Relaxed structures from a DFT study of an O vacancy near the interface of amorphous Al2O3 on amorphous InGa3Zn2O8

They can include metastable forms and reference structures, such as a clean host or a free molecule. Learned potentials proposed many of the starting structures, and made any amorphous part.

A periodic cell (Al52Ga30In10O157Zn20, charge +1, net moment 1 μB), relaxed in r2SCAN:
269
Lattice="11 0 0 0 11 0 0 0 25.3497" pbc="T T T"
Ga 8.356 3.843 0.211
O 7.886 9.383 0.213
O 0.289 9.894 0.31
In 2.502 3.866 0.439
Zn 7.604 0.33 0.743
Zn 3.601 0.716 0.737
O 5.872 7.148 0.912
Ga 9.58 9.088 0.934
Ga 5.582 5.203 0.953
Ga 3.242 7.235 1.015
O 3.712 5.445 1.099
O 8.864 5.433 1.143
O 5.767 3.159 1.22
In 10.876 6.14 1.168
O 1.414 7.708 1.2
O 8.988 2.795 1.612
Zn 10.936 2.874 1.722
O 0.355 0.991 1.761
O 2.936 2.313 1.771
Zn 1.458 9.662 1.933
O 3.158 10.451 2.125
O 6.294 0.341 2.175
O 8.999 10.514 2.181
O 0.713 4.52 2.346
O 9.818 7.745 2.315
Ga 6.023 2.07 2.642
O 3.88 7.834 2.648
O 6.001 5.454 2.815
Zn 8.221 6.377 2.763
Ga 5.599 7.308 3.047
Ga 10.329 0.35 3.163
Zn 8.664 3.666 3.263
O 7.257 7.996 3.281
Ga 2.725 1.994 3.548
In 7.252 10.027 3.513
O 0.396 9.803 3.652
Ga 3.69 10.168 3.822
O 4.612 2.466 3.908
Zn 4.777 4.526 3.903
O 1.056 6.788 3.904
Ga 10.711 8.013 3.888
O 7.277 2.424 3.957
Ga 1.247 4.907 4.092
O 10.021 1.8 4.286
O 8.738 5.234 4.292
Zn 2.96 7.158 4.28
O 5.376 9.947 4.489
O 1.653 3.048 4.575
O 2.675 0.53 4.686
O 3.132 5.196 4.68
O 5.065 7.281 5.037
O 8.597 10.637 5.033
O 2.966 8.93 5.105
Ga 8.355 1.525 5.233
Zn 1.199 9.634 5.485
Ga 5.473 2.426 5.593
O 5.901 4.222 5.657
O 10.453 8.24 5.712
Zn 10.806 2.925 5.787
O 0.557 4.837 5.904
Ga 4.722 8.875 6.004
O 6.723 1.261 6.223
In 7.866 4.989 6.213
Zn 4.868 5.884 6.282
O 8.861 2.907 6.485
In 2.442 3.954 6.537
Zn 2.459 0.819 6.703
In 9.042 9.4 6.735
O 3.972 2.305 6.782
Zn 10.906 6.46 6.794
O 4.703 10.489 7.04
O 7.014 9.062 7.21
O 1.101 2.385 7.297
O 1.345 10.292 7.258
O 9.173 6 7.426
Ga 6.532 10.851 7.422
O 6.31 6.082 7.57
O 3.729 5.111 7.683
O 1.325 7.237 7.878
O 4.139 8.159 7.887
O 8.631 0.172 8.023
Ga 1.027 8.92 8.441
Ga 4.504 1.858 8.528
In 8.066 2.256 8.456
O 10.132 9.054 8.639
Zn 2.982 6.639 8.735
Ga 4.077 9.85 8.725
O 6.161 1.131 8.787
Ga 5.458 4.832 8.827
In 6.187 7.778 8.84
O 3.276 0.546 8.947
O 7.15 4.05 8.925
Ga 0.364 2.642 8.994
Zn 8.823 5.215 9.171
O 9.699 3.303 9.432
O 4.51 3.301 9.628
O 1.6 3.849 9.74
Ga 9.531 10.866 9.724
O 0.076 0.938 9.779
O 4.879 6.272 9.895
O 5.536 9.613 9.855
O 7.816 7.17 9.97
Ga 9.482 7.916 10.015
O 1.961 9.351 10.126
Zn 1.823 0.298 10.182
O 10.213 6.276 10.246
O 8.224 1.038 10.52
Zn 6.391 0.217 10.63
O 2.285 6.666 10.693
Ga 3.079 3.364 10.77
In 0.715 5.25 11.137
O 9.602 9.488 11.056
O 2.475 1.715 11.457
In 9.197 2.57 11.618
Ga 4.254 6.408 11.655
Ga 1.973 8.225 11.678
Zn 7.687 6.253 11.757
O 5.33 1.081 12.039
O 3.531 4.638 12.024
O 0.047 3.421 12.078
O 8.262 4.456 12.098
O 5.933 6.915 12.364
Zn 3.694 0.467 12.635
Ga 1.004 1.54 12.688
O 10.276 0.969 12.81
O 3.422 7.729 12.804
O 0.535 8.307 12.891
Ga 9.74 9.108 12.877
O 8.419 7.799 12.962
O 0.645 5.614 13.228
O 2.033 10.94 13.315
Ga 6.245 1.885 13.397
Ga 6.668 8.253 13.474
O 8.075 2.11 13.587
O 6.045 3.691 13.628
Zn 4.173 4.128 13.725
O 6.563 10.062 13.723
Al 7.879 4.099 13.793
Al 0.212 4.035 13.878
O 1.412 2.696 13.998
Al 0.688 7.051 14.192
O 9.699 10.004 14.47
Ga 9.456 0.93 14.576
O 9.56 4.017 14.575
O 7.511 5.615 14.75
Al 3.736 7.559 14.653
O 4.212 5.754 14.894
O 5.766 7.642 15.048
Al 2.049 10.455 15.045
O 5.519 1.371 15.074
O 3.426 9.318 15.059
O 2.117 6.852 15.154
O 10.356 7.278 15.291
Al 6.486 10.847 15.278
O 3.346 3.455 15.466
Al 5.88 5.821 15.568
O 0.894 4.309 15.736
Al 8.79 6.499 15.689
Al 1.551 2.51 15.776
Al 2.571 5.176 15.783
O 8.064 0.4 15.886
O 10.571 1.91 15.867
O 2.355 0.933 15.954
Al 9.993 8.981 15.965
O 0.742 9.65 15.978
Al 4.833 2.715 16.139
O 8.302 8.21 16.085
Al 9.823 3.554 16.361
O 5.844 4.157 16.432
O 5.783 9.815 16.492
Al 6.627 8.222 16.718
Al 4.12 9.344 16.705
O 8.137 2.887 16.947
O 9.045 5.191 16.902
O 4.144 7.649 17.04
O 6.734 6.383 17.141
Al 7.36 4.457 17.332
Al 8.041 1.22 17.46
O 2.644 5.324 17.54
O 4.404 1.957 17.632
O 2.988 10.206 17.623
O 1.656 2.578 17.704
Al 1.237 9.634 17.715
Al 2.787 1.023 17.876
O 10.278 9.134 18.049
O 10.432 3.481 18.15
Al 2.958 6.981 18.138
O 1.493 7.969 18.199
O 6.621 0.63 18.325
Al 1.31 4.343 18.332
O 6.937 8.553 18.446
O 1.01 0.221 18.535
O 9.454 0.822 18.456
Al 0.026 1.804 18.486
O 0.228 5.733 18.582
Al 9.559 5.07 18.925
Al 7.341 6.849 18.911
Al 10.856 7.447 18.928
O 7.594 4.803 19.059
O 9.095 6.881 19.053
Al 5.225 1.581 19.197
Al 9.544 10.251 19.321
Al 6.471 10.077 19.359
O 3.49 0.956 19.645
O 4.833 9.359 19.679
O 3.538 6.799 19.777
O 2.007 4.234 20.049
O 6.038 2.935 20.131
O 6.053 6.46 20.083
O 0.588 1.901 20.202
O 8.048 10.077 20.22
Al 1.105 0.154 20.448
Al 6.24 4.72 20.522
O 5.793 0.482 20.619
O 2.231 9.751 20.599
O 9.866 4.703 20.653
O 0.285 7.515 20.652
Al 4.997 7.838 20.655
O 10.552 10.331 20.736
Al 3.905 10.514 20.676
Al 3.029 5.5 20.83
Al 1.409 3.02 21.228
O 4.464 4.64 21.438
Al 6.642 1.834 21.485
Al 0.12 5.838 21.506
Al 1.828 8.15 21.526
O 6.33 8.564 21.671
O 1.866 6.239 21.922
O 3.683 8.136 21.923
Al 7.688 9.567 21.889
O 8.328 2.337 21.976
O 7.271 4.887 22.033
Al 8.963 4.212 22.138
O 2.783 2.436 22.246
O 1.108 0.415 22.259
O 0.493 3.956 22.373
O 4.017 10.912 22.503
Al 10.721 10.19 22.563
Al 4.209 3.393 22.679
O 9.868 6.035 22.747
O 9.195 9.065 22.691
O 7.182 0.081 22.87
O 5.702 2.46 22.857
O 0.906 8.839 23.029
Al 2.579 0.812 23.058
Al 8.522 1.335 23.459
Al 6.653 5.753 23.464
Al 9.32 7.479 23.514
Al 4.28 7.902 23.537
O 5.085 6.389 23.627
Al 5.463 10.774 23.57
O 10.04 0.472 23.875
O 9.335 3.766 23.937
O 7.667 7.103 24.025
Al 0.103 3.949 24.054
O 5.445 9.12 24.226
O 4.079 3.45 24.442
O 2.176 0.533 24.727
O 2.929 8.029 24.685
Al 5.752 2.584 24.777
O 6.686 4.524 24.814
Al 1.089 8.405 24.773
O 5.153 0.856 24.928
O 7.59 1.906 24.872
O 0.974 5.161 24.986
O 10.319 7.709 24.971
O 0.584 2.596 25.092
Al 6.692 8.172 25.09
Al 0.457 0.749 25.247

A periodic cell (Al52Ga30In10O157Zn20, charge +1, net moment 1 μB), relaxed in r2SCAN:
269
Lattice="11 0 0 0 11 0 0 0 25.3497" pbc="T T T"
Ga 8.346 3.859 0.223
O 7.851 9.367 0.219
O 0.264 9.892 0.301
In 2.486 3.864 0.43
Zn 7.505 0.298 0.727
Zn 3.583 0.725 0.722
O 5.815 7.137 0.897
Ga 9.553 9.085 0.937
Ga 5.557 5.188 0.956
Ga 3.254 7.24 1.001
O 3.688 5.438 1.107
O 5.746 3.152 1.215
O 8.859 5.444 1.167
In 10.874 6.158 1.21
O 1.417 7.71 1.198
O 8.974 2.81 1.623
O 0.326 0.997 1.738
Zn 10.923 2.883 1.704
O 2.917 2.31 1.766
Zn 1.437 9.659 1.907
O 3.159 10.41 2.066
O 6.244 0.339 2.218
O 8.944 10.529 2.162
O 9.812 7.77 2.335
O 0.697 4.512 2.362
Ga 6.011 2.087 2.648
O 3.867 7.839 2.649
O 5.986 5.443 2.811
Zn 8.231 6.396 2.79
Ga 10.262 0.392 3.117
Ga 5.578 7.287 3.058
O 7.229 7.998 3.246
Zn 8.658 3.698 3.265
Ga 2.733 2.019 3.548
In 7.253 10.017 3.525
O 0.324 9.826 3.59
Ga 3.774 10.13 3.729
O 4.602 2.51 3.905
Zn 4.75 4.576 3.934
O 0.984 6.782 3.908
O 7.264 2.456 3.954
Ga 10.664 8.042 3.953
Ga 1.208 4.891 4.107
O 10.013 1.825 4.273
O 8.717 5.245 4.318
Zn 2.883 7.154 4.252
O 5.396 9.912 4.528
O 2.737 0.513 4.62
O 1.654 3.027 4.604
O 3.084 5.206 4.684
O 5.033 7.245 5.015
O 2.937 8.939 5.02
O 8.601 10.676 5.014
Ga 8.337 1.545 5.214
Zn 1.36 10.087 5.184
Ga 5.465 2.473 5.584
O 5.899 4.258 5.667
O 10.18 8.137 5.701
Zn 10.797 2.904 5.829
O 0.522 4.809 5.896
Ga 4.607 8.821 5.986
O 6.669 1.231 6.163
In 7.863 4.987 6.252
Zn 4.869 5.92 6.341
O 8.834 2.885 6.481
In 2.427 3.996 6.559
Zn 10.851 6.463 6.734
O 3.991 2.361 6.789
In 9.085 9.541 6.768
Zn 2.488 0.857 6.889
O 1.131 10.418 7.006
O 4.502 10.47 7.009
O 7.054 9.185 7.272
Ga 6.303 10.847 7.319
O 1.105 2.431 7.354
O 9.212 5.879 7.485
O 6.347 6.098 7.592
O 3.731 5.121 7.718
O 1.39 7.211 7.673
O 4.236 8.097 7.791
O 8.905 0.258 8.062
Ga 1.041 8.93 8.091
Ga 4.545 1.94 8.545
In 8.097 2.207 8.456
O 10.207 8.978 8.568
O 6.177 1.112 8.726
Zn 2.974 6.698 8.745
Ga 3.935 9.796 8.737
In 6.213 7.824 8.838
O 3.259 0.697 8.883
O 7.17 4.018 8.893
Ga 5.498 4.866 8.863
Ga 0.419 2.639 9.081
Zn 8.883 5.139 9.225
O 9.717 3.241 9.464
O 2.227 9.377 9.499
O 4.573 3.339 9.688
O 1.639 3.885 9.778
O 5.459 9.636 9.807
Ga 9.618 10.903 9.785
O 0.18 0.943 9.901
O 4.897 6.305 9.908
O 7.859 7.243 9.961
Ga 9.568 7.897 9.957
Zn 1.91 0.186 10.204
O 10.235 6.241 10.286
O 8.226 1.01 10.539
Zn 6.379 0.198 10.592
O 2.323 6.826 10.73
Ga 3.105 3.344 10.797
O 9.723 9.464 11.027
In 0.817 5.328 11.19
O 2.501 1.694 11.467
In 9.206 2.576 11.633
Zn 7.741 6.287 11.735
Ga 4.27 6.429 11.679
Ga 2.129 8.391 11.839
O 5.322 1.033 12.024
O 3.495 4.661 12.031
O 0.062 3.453 12.066
O 8.245 4.456 12.083
O 5.974 6.917 12.345
Zn 3.684 0.352 12.596
Ga 1.016 1.544 12.682
O 10.274 0.997 12.812
O 3.473 7.624 12.949
Ga 9.791 9.082 12.868
O 8.438 7.808 12.96
O 0.563 8.299 12.96
O 0.681 5.608 13.274
Ga 6.217 1.869 13.38
O 2.009 10.973 13.37
Ga 6.674 8.236 13.484
O 8.05 2.106 13.578
O 6.017 3.679 13.609
Zn 4.152 4.146 13.735
O 6.546 10.041 13.731
Al 7.861 4.089 13.78
Al 0.201 4.026 13.868
O 1.398 2.696 14.008
Al 0.712 7.043 14.242
O 9.698 10 14.457
Ga 9.449 0.922 14.572
O 9.55 4.003 14.564
O 7.509 5.598 14.751
Al 3.75 7.53 14.785
O 4.212 5.721 14.961
O 5.508 1.358 15.069
O 5.777 7.619 15.068
O 3.412 9.322 15.088
Al 2.034 10.453 15.075
O 2.11 6.825 15.24
O 10.355 7.265 15.312
Al 6.475 10.836 15.278
O 3.328 3.433 15.477
Al 5.889 5.793 15.584
Al 8.789 6.485 15.693
Al 1.527 2.49 15.787
O 0.865 4.282 15.776
Al 2.558 5.139 15.815
O 8.056 0.386 15.883
O 10.564 1.893 15.87
O 2.342 0.924 15.99
Al 9.985 8.975 15.954
O 0.724 9.646 16.002
Al 4.821 2.696 16.139
O 8.3 8.199 16.085
Al 9.836 3.549 16.358
O 5.854 4.125 16.436
O 5.778 9.805 16.5
Al 6.628 8.211 16.715
Al 4.111 9.36 16.73
O 8.148 2.87 16.948
O 9.04 5.177 16.905
O 4.105 7.646 17.003
O 6.727 6.366 17.152
Al 7.364 4.428 17.339
Al 8.038 1.205 17.458
O 4.395 1.942 17.638
O 2.64 5.297 17.569
O 1.64 2.564 17.727
Al 1.218 9.624 17.738
O 2.972 10.197 17.658
Al 2.772 1.02 17.893
Al 2.938 6.967 18.131
O 10.267 9.121 18.072
O 10.42 3.471 18.165
O 1.48 7.958 18.213
O 6.615 0.621 18.328
Al 1.292 4.327 18.344
O 6.923 8.539 18.446
O 9.441 0.809 18.466
Al 0.011 1.795 18.504
O 0.99 0.212 18.557
O 0.217 5.723 18.596
Al 9.55 5.056 18.934
Al 7.33 6.834 18.911
Al 10.839 7.437 18.935
O 7.586 4.783 19.066
O 9.081 6.865 19.059
Al 5.217 1.57 19.2
Al 9.533 10.239 19.331
Al 6.462 10.067 19.357
O 3.482 0.952 19.657
O 4.822 9.351 19.674
O 3.536 6.79 19.766
O 6.029 2.923 20.137
O 1.991 4.225 20.06
O 6.047 6.448 20.087
O 0.567 1.895 20.222
O 8.035 10.059 20.225
Al 1.084 0.147 20.461
Al 6.232 4.708 20.521
O 5.787 0.47 20.622
Al 4.986 7.828 20.648
O 2.213 9.745 20.605
O 9.852 4.694 20.664
O 0.264 7.509 20.661
Al 3.889 10.502 20.676
Al 3.02 5.493 20.823
O 10.531 10.324 20.751
Al 1.392 3.017 21.239
O 4.453 4.63 21.435
Al 6.632 1.823 21.488
Al 0.109 5.831 21.511
Al 1.81 8.144 21.527
O 6.311 8.555 21.676
O 1.859 6.236 21.917
O 3.669 8.132 21.913
Al 7.673 9.554 21.893
O 8.315 2.328 21.986
O 7.258 4.875 22.036
Al 8.948 4.2 22.144
O 1.091 0.403 22.271
O 2.768 2.428 22.252
O 0.485 3.96 22.385
O 4.003 10.905 22.504
Al 10.703 10.179 22.572
Al 4.197 3.384 22.677
O 9.177 9.054 22.704
O 9.863 6.028 22.761
O 7.17 0.07 22.875
O 5.688 2.448 22.859
O 0.887 8.827 23.033
Al 2.564 0.804 23.057
Al 8.504 1.326 23.469
Al 6.638 5.743 23.463
Al 9.306 7.469 23.526
Al 4.266 7.893 23.524
O 5.07 6.38 23.616
Al 5.449 10.762 23.564
O 10.024 0.469 23.878
O 9.316 3.768 23.948
O 7.651 7.089 24.032
Al 0.082 3.969 24.061
O 5.425 9.11 24.223
O 4.069 3.441 24.442
O 2.159 0.535 24.725
O 2.915 8.019 24.672
Al 5.745 2.576 24.774
O 6.675 4.521 24.82
Al 1.072 8.393 24.774
O 5.158 0.839 24.937
O 7.573 1.895 24.882
O 0.951 5.17 25.009
O 10.3 7.703 24.986
O 0.575 2.604 25.083
Al 6.664 8.153 25.088
Al 0.434 0.751 25.232

A periodic cell (Al52Ga30In10O157Zn20, charge +2), relaxed in r2SCAN:
269
Lattice="11 0 0 0 11 0 0 0 25.3497" pbc="T T T"
Ga 8.357 3.846 0.216
O 7.883 9.385 0.223
O 0.291 9.9 0.321
In 2.505 3.865 0.431
Zn 7.581 0.323 0.728
Zn 3.597 0.729 0.739
Ga 5.582 5.199 0.95
O 5.879 7.152 0.915
Ga 9.58 9.092 0.94
Ga 3.238 7.232 1.006
O 3.713 5.444 1.097
O 5.767 3.158 1.224
O 8.86 5.44 1.152
In 10.87 6.147 1.169
O 1.414 7.713 1.202
O 8.985 2.807 1.629
Zn 10.934 2.891 1.723
O 0.356 1.008 1.76
O 2.934 2.326 1.785
Zn 1.47 9.659 1.931
O 3.151 10.48 2.144
O 6.295 0.345 2.179
O 9.002 10.514 2.195
O 9.824 7.751 2.33
O 0.693 4.539 2.37
Ga 6.026 2.072 2.646
O 3.881 7.84 2.636
O 6.002 5.456 2.812
Zn 8.228 6.387 2.776
Ga 5.605 7.315 3.009
Ga 10.337 0.361 3.153
Zn 8.639 3.691 3.264
O 7.257 8.001 3.288
In 7.259 10.032 3.508
Ga 2.722 2.003 3.561
O 0.4 9.813 3.656
Ga 3.699 10.197 3.832
O 4.615 2.469 3.918
Zn 4.779 4.532 3.9
O 1.069 6.808 3.93
Ga 10.721 8.025 3.899
O 7.277 2.42 3.97
Ga 1.251 4.926 4.104
O 10.035 1.775 4.315
O 8.727 5.242 4.313
Zn 2.978 7.173 4.274
O 5.386 9.973 4.487
O 1.655 3.064 4.588
O 2.665 0.544 4.713
O 3.142 5.206 4.687
O 5.069 7.3 5.033
O 2.98 8.947 5.103
O 8.563 10.636 5.065
Ga 8.365 1.532 5.245
Zn 1.227 9.688 5.46
Ga 5.487 2.44 5.597
O 5.908 4.238 5.659
O 10.444 8.244 5.719
Zn 10.815 2.941 5.792
O 0.57 4.856 5.92
Ga 4.734 8.89 5.99
In 7.862 4.998 6.24
O 6.745 1.307 6.268
Zn 4.87 5.9 6.272
O 8.882 2.92 6.489
In 2.452 3.967 6.542
Zn 2.435 0.848 6.741
In 9.048 9.396 6.737
O 3.987 2.326 6.788
Zn 10.912 6.473 6.809
O 4.758 10.491 7.028
O 7.043 9.064 7.248
O 1.323 10.293 7.247
O 1.117 2.406 7.308
O 9.175 6.017 7.441
Ga 6.573 10.864 7.433
O 6.299 6.105 7.572
O 3.731 5.133 7.679
O 1.313 7.249 7.926
O 4.126 8.185 7.894
O 8.623 0.18 8.017
Ga 4.509 1.872 8.532
In 8.073 2.264 8.456
Ga 1.02 8.944 8.452
O 10.121 9.07 8.636
Zn 2.989 6.659 8.742
Ga 4.112 9.88 8.702
O 6.16 1.136 8.808
Ga 5.445 4.841 8.821
In 6.172 7.787 8.849
O 3.263 0.547 8.875
O 7.145 4.061 8.868
Ga 0.385 2.663 9.015
Zn 8.849 5.207 9.179
O 9.703 3.308 9.416
O 4.496 3.312 9.632
O 0.092 0.929 9.715
O 1.602 3.919 9.707
Ga 9.547 10.883 9.712
O 4.868 6.28 9.895
O 5.53 9.623 9.868
O 7.8 7.184 9.98
Ga 9.461 7.934 10.009
O 1.921 9.382 10.14
Zn 1.865 0.328 10.204
O 10.214 6.312 10.247
O 8.248 1.05 10.519
Zn 6.362 0.269 10.643
O 2.319 6.723 10.738
Ga 3.047 3.364 10.775
O 9.6 9.503 11.049
In 0.728 5.302 11.139
O 2.412 1.749 11.383
In 9.267 2.551 11.624
Zn 7.654 6.232 11.735
Ga 4.208 6.422 11.654
Ga 1.986 8.293 11.708
O 0.005 3.543 12.047
O 3.518 4.648 12.021
O 5.298 0.952 12.112
O 8.225 4.44 12.066
O 5.901 6.875 12.366
O 10.428 0.977 12.828
Ga 1.239 1.375 12.774
O 3.459 7.831 12.835
O 8.362 7.857 12.945
O 0.527 8.322 12.893
Ga 9.742 9.113 12.864
O 0.708 5.632 13.244
Zn 4.268 10.658 13.225
O 2.254 10.841 13.338
Ga 6.23 1.889 13.355
O 8.09 2.064 13.538
Ga 6.617 8.188 13.485
O 6.045 3.678 13.633
Zn 4.158 4.112 13.713
Al 0.212 4.03 13.82
Al 7.881 4.096 13.768
O 6.196 9.998 13.767
O 1.413 2.695 13.975
Al 0.7 7.066 14.2
Ga 9.496 0.948 14.547
O 9.557 4.007 14.545
O 9.662 10.011 14.454
O 7.507 5.617 14.728
Al 3.758 7.555 14.739
O 4.205 5.743 14.892
O 5.492 1.353 15.057
O 5.764 7.618 15.076
O 3.519 9.374 15.068
Al 2.068 10.448 15.083
O 2.12 6.883 15.177
O 10.345 7.285 15.267
Al 6.457 10.854 15.324
O 3.337 3.454 15.46
Al 5.88 5.79 15.569
O 0.88 4.306 15.719
Al 8.789 6.49 15.676
Al 1.541 2.521 15.761
Al 2.554 5.171 15.772
O 8.049 0.393 15.856
O 10.574 1.91 15.856
O 2.34 0.944 15.951
Al 9.982 8.982 15.955
O 0.742 9.636 15.961
Al 4.818 2.71 16.132
O 8.297 8.205 16.07
Al 9.834 3.561 16.34
O 5.848 4.138 16.427
O 5.804 9.796 16.54
Al 6.648 8.198 16.739
Al 4.144 9.35 16.771
O 8.145 2.88 16.925
O 9.044 5.187 16.884
O 4.088 7.64 16.988
O 6.729 6.365 17.143
Al 7.367 4.44 17.331
Al 8.042 1.215 17.444
O 2.633 5.314 17.528
O 4.399 1.942 17.623
O 2.957 10.21 17.603
O 1.649 2.58 17.701
Al 1.208 9.632 17.716
Al 2.77 1.033 17.879
O 10.268 9.138 18.03
O 10.426 3.481 18.143
Al 2.929 6.968 18.128
O 1.477 7.97 18.199
O 6.623 0.626 18.316
Al 1.31 4.336 18.338
O 9.453 0.822 18.439
O 0.998 0.223 18.532
Al 0.018 1.809 18.488
O 6.94 8.526 18.464
O 0.231 5.728 18.586
Al 9.564 5.058 18.93
Al 7.343 6.82 18.926
Al 10.849 7.438 18.934
O 9.096 6.869 19.048
O 7.599 4.791 19.058
Al 5.223 1.573 19.191
Al 9.546 10.258 19.314
Al 6.47 10.065 19.364
O 3.483 0.951 19.637
O 4.813 9.355 19.633
O 3.538 6.791 19.755
O 2.012 4.231 20.048
O 6.036 2.92 20.134
O 6.048 6.443 20.089
O 0.586 1.904 20.201
O 8.053 10.09 20.212
Al 1.104 0.156 20.448
Al 6.23 4.705 20.532
O 5.783 0.465 20.609
Al 4.991 7.836 20.63
O 2.227 9.75 20.595
O 9.867 4.7 20.659
O 0.277 7.514 20.656
O 10.552 10.33 20.73
Al 3.904 10.508 20.668
Al 3.032 5.5 20.825
Al 1.409 3.02 21.23
O 4.463 4.635 21.439
Al 6.642 1.813 21.488
Al 0.122 5.835 21.513
Al 1.823 8.152 21.524
O 6.323 8.59 21.624
O 1.87 6.244 21.915
O 3.686 8.134 21.908
Al 7.689 9.575 21.879
O 8.328 2.337 21.974
O 7.268 4.882 22.036
Al 8.957 4.203 22.138
O 2.782 2.431 22.246
O 1.104 0.415 22.259
O 0.502 3.963 22.377
O 4.013 10.908 22.498
Al 10.718 10.192 22.561
Al 4.209 3.385 22.678
O 9.19 9.069 22.689
O 9.874 6.034 22.759
O 7.179 0.092 22.858
O 5.7 2.449 22.857
O 0.901 8.841 23.03
Al 2.576 0.808 23.056
Al 8.527 1.345 23.462
Al 6.653 5.753 23.464
Al 9.322 7.483 23.513
Al 4.277 7.904 23.526
O 5.087 6.394 23.631
Al 5.459 10.777 23.564
O 10.041 0.475 23.88
O 9.334 3.76 23.94
O 7.665 7.108 24.018
Al 0.102 3.959 24.055
O 5.45 9.118 24.21
O 4.082 3.445 24.442
O 2.176 0.539 24.729
O 2.928 8.033 24.68
Al 5.754 2.58 24.777
O 6.687 4.526 24.817
Al 1.086 8.411 24.773
O 5.157 0.85 24.935
O 7.591 1.907 24.876
O 0.973 5.167 24.996
O 10.313 7.718 24.978
O 0.588 2.607 25.097
Al 6.692 8.174 25.083
Al 0.456 0.757 25.247
